Relaxed structures: amorphous As24Ge11.5Te64.5

A learned potential made each cell by melting and quenching, and set its density. DFT then relaxed only the atoms.

A cell of the glass (As20Ge9Te53), relaxed in r2SCAN-D3:
82
Lattice="14.0649 0 0 0 14.0649 0 0 0 14.0649" pbc="T T T"
Te 11.489 5.329 0.227
As 5.442 11.099 0.382
As 3.441 0.228 0.911
Te 10.274 9.228 1.224
Te 12.179 1.983 1.415
Te 7.849 2.384 1.403
As 5.268 7.434 1.696
Te 11.647 13.44 1.91
Te 1.597 6.16 2.029
Te 1.275 13.238 2.148
Te 8.354 4.969 2.189
As 4.332 3.61 2.342
Te 11.501 6.995 2.432
Te 5.318 13.563 2.582
Ge 5.881 5.438 3.017
Te 7.124 8.777 2.981
Te 3.273 9.837 2.987
Te 13.216 9.718 3.408
Te 9.099 13.016 3.48
Te 1.108 2.204 3.643
Ge 1.304 8.231 3.625
Ge 8.726 1.532 3.727
As 2.546 4.486 3.822
Ge 4.877 1.742 3.91
Ge 2.726 12.112 4.286
Te 10.842 2.821 4.567
Te 13.19 5.375 5.137
As 5.836 8.836 5.219
Ge 0.493 11.159 5.175
Te 6.866 2.029 5.54
Te 5.704 6.146 5.517
Te 2.925 1.519 5.634
Te 7.052 12.507 5.67
As 2.103 7.791 5.917
Te 13.185 13.257 5.891
Te 8.187 10.01 6.029
Te 9.319 4.463 6.302
As 1.297 5.504 6.613
Ge 11.485 5.638 7.069
Te 0.459 9.367 7.16
Te 11.082 12.033 7.254
Te 10.967 8.16 7.467
Te 9.284 0.015 7.612
Te 4.251 11.189 7.619
Te 12.783 2.319 8.3
Te 3.879 7.203 8.528
Te 3.634 3.591 8.673
As 6.211 4.013 8.811
Te 8.707 7.369 8.887
Te 0.411 6.063 9.07
As 12.26 4.723 9.203
Te 0.875 12.102 9.249
Te 4.574 13.295 9.405
Ge 3.964 9.568 9.62
As 10.842 1.122 9.671
As 7.001 1.866 9.708
Te 9.01 12.345 10.256
Te 9.194 3.027 10.511
As 3.554 5.568 10.55
As 6.216 9.623 10.622
Te 12.698 12.337 10.714
As 6.016 5.577 10.762
Ge 6.44 12.086 10.855
Te 1.759 9.914 10.997
Te 11.5 9.089 11.062
Te 9.944 6.734 11.304
As 0.226 2.713 11.469
Te 5.484 1.662 11.849
Te 1.67 0.557 11.865
Te 12.027 1.825 12.573
Te 3.291 7.776 12.739
Te 8.909 10.888 12.727
Te 6.191 4.136 12.937
Te 13.751 6.081 12.871
As 5.512 9.07 12.882
As 13.657 13.471 12.94
As 6.985 12.588 13.249
As 3.703 12.447 13.282
Te 1.359 3.983 13.452
Te 12.443 9.486 13.646
Te 7.173 7.143 13.941
Te 1.415 11.367 13.979

A cell of the glass (As18Ge9Te50), relaxed in r2SCAN-D3:
77
Lattice="13.7776 0 0 0 13.7776 0 0 0 13.7776" pbc="T T T"
Te 1.003 7.597 0.255
Ge 11.01 4.356 0.502
Ge 1.396 5.02 0.742
Te 7.788 6.407 0.672
As 3.709 3.97 0.939
Te 7.06 1.563 1.249
Te 0.785 11.428 1.22
Te 10.824 12.058 1.682
Te 4.417 13.567 1.669
Te 0.269 0.296 1.897
Te 4.746 6.271 1.945
Ge 0.049 7.389 2.66
Te 7.798 9.84 2.829
Te 11.317 8.103 2.934
Te 10.861 1.787 2.999
As 11.074 4.438 2.997
Te 0.604 4.94 3.275
As 8.761 12.253 3.316
Ge 2.422 0.356 3.355
As 8.225 2.091 3.628
Te 8.471 4.674 3.576
Ge 11.752 10.612 3.662
Te 5.252 10.417 3.815
Ge 0.498 10.856 3.75
Te 1.591 8.629 4.337
Te 2.669 2.647 4.395
As 4.359 5.559 4.494
Te 2.02 12.355 5.228
As 10.022 11.285 5.282
Te 5.656 3.392 5.385
Te 6.139 7.125 5.747
As 11.668 13.055 5.799
Te 13.327 2.612 6.043
Te 6.014 13.548 6.078
Te 10.284 7.411 6.158
Te 5.771 10.73 6.476
As 10.695 2.908 6.606
As 12.803 7.065 6.662
As 7.275 5.023 6.813
Te 2.256 5.749 7.083
Te 12.474 11.056 7.473
Te 10.413 0.526 7.729
As 0.809 3.684 8.054
Te 7.265 0.926 8.215
Ge 12.783 5.301 8.398
Te 1.171 9.84 8.417
Te 1.54 13.741 8.574
Te 9.078 10.505 8.737
Te 9.484 7.715 8.832
Ge 12.557 8.458 8.808
Te 10.562 4.108 8.932
Te 6.075 4.836 9.209
Ge 3.692 5.99 9.244
Te 4.736 1.814 9.588
Te 4.44 8.463 9.759
Te 3.846 12.928 9.874
As 6.985 10.556 10.339
Te 0.313 1.567 10.424
Te 13.359 6.582 10.566
Te 0.981 10.54 11.175
Te 10.848 12.348 11.199
Te 8.118 3.176 11.301
Te 2.548 4.777 11.253
Te 7.001 12.9 11.533
Te 12.173 9.905 11.628
As 5.52 2.072 12.209
As 7.053 7.498 12.152
Te 12.758 0.083 12.378
As 4.623 7.891 12.358
As 8.095 9.681 12.357
As 4.819 4.458 12.552
Te 10.328 6.537 13.12
Te 3.08 1.075 13.357
Te 13.333 3.497 13.356
Te 9.498 2.207 13.492
Te 4.346 10.201 13.515
As 6.732 11.288 13.674

A cell of the glass (As20Ge9Te52), relaxed in r2SCAN-D3:
81
Lattice="14.0007 0 0 0 14.0007 0 0 0 14.0007" pbc="T T T"
As 7.863 10.486 0.112
As 5.961 6.225 0.303
Te 4.627 12.227 0.314
Ge 13.931 8.115 0.512
Te 3.033 3.906 0.591
Te 1.452 0.993 0.802
As 9.593 13.803 1.026
Te 2.346 8.903 1.08
As 5.678 9.95 1.189
Te 5.963 2.035 1.429
Te 13.408 5.711 1.476
As 10.839 6.303 1.61
As 10.526 8.784 1.807
As 12.734 9.797 1.855
As 4.162 5.853 1.95
Te 7.483 7.268 2.181
Te 8.354 11.892 2.284
Te 8.612 1.875 2.399
Te 12.088 2.008 2.948
Ge 5.472 4.055 3.038
Te 1.918 13.762 3.244
Te 1.529 4.162 3.432
As 1.778 9.907 3.526
Te 7.865 4.942 3.738
Te 13.601 8.508 4.075
Ge 13.693 0.553 4.431
Te 10.285 8.98 4.428
Te 7.455 9.482 4.845
Te 12.175 12.466 4.772
Te 5.931 13.54 4.812
Te 3.494 8.494 4.878
As 10.725 2.923 5.027
Te 4.041 3.583 5.223
Te 8.678 13.505 5.219
Te 11.906 5.216 5.465
Ge 0.214 4.045 5.731
Te 1.912 12.228 6.324
Ge 5.473 1.584 6.378
Te 8.699 6.431 6.48
As 0.185 1.727 6.569
Ge 8.418 11.207 6.604
As 13.488 11.195 6.692
Ge 2.916 9.902 7.024
Te 11.663 1.627 7.134
Te 7.82 2.391 7.197
Te 13.63 7.455 7.376
As 6.834 4.866 7.517
As 10.485 10.088 7.47
Te 1.42 5.41 7.596
Te 5.05 7.359 7.916
Te 3.775 0.931 8.356
As 4.976 9.983 8.376
Te 9.487 8.026 8.77
Te 7.096 11.892 8.764
Te 1.389 9.101 9.011
Te 13.232 12.566 8.994
Te 9.229 13.702 9.139
Ge 10.836 11.663 9.357
Te 11.595 5.145 9.843
Te 7.467 4.791 10.033
Te 3.34 3.901 10.105
Ge 5.761 6.737 10.349
As 11.509 2.577 10.407
Te 5.432 0.565 10.467
Te 3.622 10.561 10.463
Te 0.044 2.245 10.799
Te 10.29 10.162 11.433
Te 3.47 6.266 11.561
Te 7.06 8.538 11.692
Te 13.557 7.905 11.946
Te 4.907 2.829 12.142
Te 12.933 13.817 12.082
As 12.489 5.488 12.311
As 6.63 12.055 12.601
Te 8.221 0.108 12.809
Te 1.406 12.894 13.015
Te 10.966 2.635 13.082
As 10.394 6.552 13.153
Te 8.878 4.417 13.255
As 5.049 8.349 13.379
Te 11.561 11.502 13.449

A cell of the glass (As20Ge10Te53), relaxed in r2SCAN-D3:
83
Lattice="14.1096 0 0 0 14.1096 0 0 0 14.1096" pbc="T T T"
As 3.913 8.749 0.549
Te 8.748 4.065 0.76
Te 4.986 0.118 1.006
Te 2.158 6.81 1.146
Te 7.084 7.568 1.268
As 11.894 11.186 1.36
Te 8.294 11.906 1.517
Te 13.042 13.622 1.508
As 7.344 0.161 2.132
Te 10.936 3.011 2.226
As 13.812 9.818 2.226
As 9.112 6.163 2.253
Te 3.134 2.944 2.471
Te 12.203 7.772 2.627
Te 0.72 4.203 2.929
Te 3.726 9.77 3.043
Te 5.64 3.943 3.671
Te 10.099 9.156 3.703
Te 6.469 9.568 3.751
Te 0.868 12.962 3.771
Ge 6.509 13.842 4.443
Ge 9.802 3.276 4.54
Te 10.939 13.061 4.506
Te 3.906 0.272 4.626
Te 13.63 2.358 4.716
Te 8.245 5.37 4.684
As 3.966 5.925 4.712
Te 1.829 8.047 4.81
Te 6.933 11.576 5.709
Te 7.918 1.605 5.825
Te 3.064 11.96 5.791
As 13.22 12.689 5.753
As 11.803 3.725 5.944
Te 13.308 10.02 5.94
Te 13.768 6.794 6.198
As 10.662 9.931 6.187
Te 2.473 4.539 6.412
Te 5.53 7.033 6.516
Ge 9.951 0.11 6.626
Te 4.485 2.903 7.362
Te 10.223 7.685 7.449
Te 11.443 1.942 7.808
Ge 5.666 5.075 8.247
Te 1.383 0.97 8.25
Ge 2.823 12.882 8.288
As 8.891 12.779 8.368
As 0.852 6.994 8.504
Te 7.066 9.446 8.74
Te 8.11 4.562 8.886
As 13.633 13.514 9.181
Te 10.928 11.413 9.32
As 5.087 13.144 9.279
Ge 6.957 2.186 9.538
Te 0.184 4.644 9.51
Ge 9.533 9.152 9.519
As 11.678 5.079 9.616
Te 3.438 9.226 9.568
Te 1.222 11.401 9.721
Te 9.181 0.656 10.065
Te 13.425 8.614 10.058
Ge 5.336 10.809 10.193
Te 4.044 5.109 10.294
Te 3.738 0.099 11.286
Ge 12.014 6.826 11.29
Te 10.851 3.425 11.442
Te 12.947 0.347 11.674
Te 5.107 7.146 11.787
Te 9.668 7.87 11.781
As 7.424 12.78 11.772
As 0.398 2.54 11.983
Te 6.917 2.726 12.193
Ge 5.902 0.405 12.685
Te 1.471 5.848 12.698
Te 6.013 10.749 12.754
Te 12.513 10.759 12.945
As 12.631 3.499 13.324
As 13.074 5.932 13.404
Te 9.427 13.118 13.429
As 0.445 13.192 13.447
Te 2.348 10.461 13.46
Te 1.765 1.385 13.937
Te 6.023 5.393 13.912
As 0.194 9.045 14

A cell of the glass (As18Ge9Te50), relaxed in r2SCAN-D3:
77
Lattice="13.7776 0 0 0 13.7776 0 0 0 13.7776" pbc="T T T"
Te 7.386 0.143 0.077
Te 2.458 3.581 0.081
Te 11.961 11.973 0.87
Te 4.936 12.147 0.874
As 6.147 2.334 1.005
Te 0.087 6.297 1.042
Te 12.219 8.564 0.977
Ge 10.937 0.645 1.182
Ge 7.822 6.285 1.434
Te 3.22 9.012 1.402
Te 12.717 2.509 1.551
Te 7.6 8.919 1.698
As 2.042 1.581 1.892
Te 4.606 0.776 2.541
Te 5.543 5.631 2.474
Te 9.94 5.479 2.76
Ge 5.283 8.216 2.775
As 1.714 7.401 2.873
Te 9.192 0.959 3.142
Te 2.601 3.837 3.141
Te 13.697 9.258 3.336
Te 3.021 11.876 4.066
Ge 12.724 2.376 4.164
As 5.585 11.234 4.361
As 9.882 9.048 4.479
Te 13.043 4.909 4.677
Te 0.9 0.714 4.797
Te 8.981 11.513 4.894
As 10.571 1.7 5.218
Ge 8.948 5.494 5.174
As 5.01 8.895 5.183
Te 13.119 12.113 5.265
Te 2.36 9.501 5.468
Te 7.233 3.518 5.589
Te 7.928 7.867 5.761
Te 3.028 2.929 6.048
Te 11.949 9.145 6.217
Te 5.642 12.702 6.521
As 11.207 13.419 6.544
Te 5.09 4.798 6.781
Te 10.987 5.386 6.85
Ge 0.838 4.275 7.137
Te 2.164 6.625 7.302
As 7.841 11.515 7.306
Te 12.769 1.286 7.974
Te 10.249 9.559 8.502
Te 9.072 13.495 8.633
Te 13.711 7.249 8.841
Te 4.113 9.543 8.944
Te 9.062 6.032 8.981
Te 9.133 3.258 9.125
Te 0.125 10.985 9.084
Te 2.92 0.233 9.213
Te 5.812 7.489 9.506
As 6.566 2.915 9.593
Ge 0.393 13.499 9.615
Te 6.647 0.297 10.005
Te 1.359 3.412 10.096
Te 12.07 3.248 10.309
As 4.22 5.493 10.392
As 11.496 8.64 10.601
Ge 0.64 5.794 10.908
As 3.439 10.468 11.322
As 13.215 10.24 11.514
As 3.793 12.955 11.462
Ge 5.955 4.193 11.711
Te 8.044 11.239 11.707
As 13.47 0.254 11.922
As 11.766 12.183 12.02
Te 9.367 8.808 12.142
Te 12.206 5.344 12.237
Te 2.771 6.734 12.164
Te 8.123 5.431 12.728
Te 5.673 9.942 12.658
Te 9.71 1.478 12.854
As 4.62 2.426 12.862
Te 1.762 12.979 13.184

A cell of the glass (As20Ge9Te53), relaxed in r2SCAN-D3:
82
Lattice="14.0649 0 0 0 14.0649 0 0 0 14.0649" pbc="T T T"
As 10.817 6.76 0.179
Te 0.724 9.929 0.305
As 8.806 5.368 0.806
Te 7.674 8.721 0.778
Te 4.171 0.381 0.934
Te 12.396 13.895 1.512
Te 7.9 13.165 1.573
Te 1.188 3.162 1.745
As 13.684 5.316 1.683
Te 10.016 3.222 1.8
Te 5.156 4.915 1.811
Te 12.703 9.023 2.208
As 5.94 0.663 2.849
As 7.288 5.757 2.881
Te 3.364 8.733 3.198
Te 3.013 12.116 3.426
Te 11.873 4.991 3.53
As 13.483 11.14 3.521
Te 7.145 11.281 3.506
Te 10.118 8.631 3.702
Te 13.265 1.322 3.788
Te 8.339 3.61 4.057
Te 3.853 2.334 4.24
Te 3.7 6.138 4.303
As 5.303 12.912 4.49
Te 11.097 11.676 4.552
Te 13.785 6.601 5.025
As 2.788 10.198 5.277
Te 6.523 8.558 5.501
As 0.306 10.116 5.646
Ge 1.909 0.697 5.684
Ge 12.532 13.548 5.672
As 5.505 1.674 6.191
As 10.301 8.674 6.293
Te 0.33 2.978 6.364
Te 5.656 4.322 6.745
As 8.405 7.122 6.715
Te 2.36 6.806 6.823
Ge 12.036 6.986 6.882
Te 0.402 12.366 7.039
Te 8.287 12.306 7.102
Ge 6.899 10.102 7.539
Te 11.097 0.778 7.583
Te 10.763 4.805 7.665
Te 3.635 1.002 7.882
Ge 3.038 3.916 7.873
Te 4.937 11.601 8.274
Ge 13.207 2.197 8.525
As 2.907 10.092 8.944
Te 13.26 7.937 8.988
Te 3.824 7.644 9.071
Te 7.949 8.28 9.091
As 6.534 4.636 9.262
Te 11.444 10.865 9.414
Te 8.174 2.565 9.639
Te 0.276 5.482 9.679
Ge 8.251 12.838 9.673
As 12.128 4.063 9.79
Ge 10.703 13.288 9.816
Te 0.754 0.785 10.026
As 6.578 0.554 10.215
Te 4.297 4.008 10.404
Te 7.194 10.82 11.175
Te 2.688 10.643 11.583
Te 3.588 13.237 11.64
Te 10.219 7.39 11.762
Te 11.149 0.796 11.855
Te 12.815 10.722 11.929
As 13.652 1.539 12.259
Te 4.703 6.912 12.372
Te 8.155 4.331 12.495
As 7.411 0.393 12.56
Te 0.658 7.729 12.697
Ge 9 9.535 12.722
Te 2.211 4.006 13.332
As 5.726 12.887 13.509
Te 5.204 9.295 13.637
Te 10.704 11.281 13.583
Te 6.337 2.539 13.692
Te 12.173 4.584 13.692
Te 0.516 13.734 13.91
As 2.664 6.502 13.969
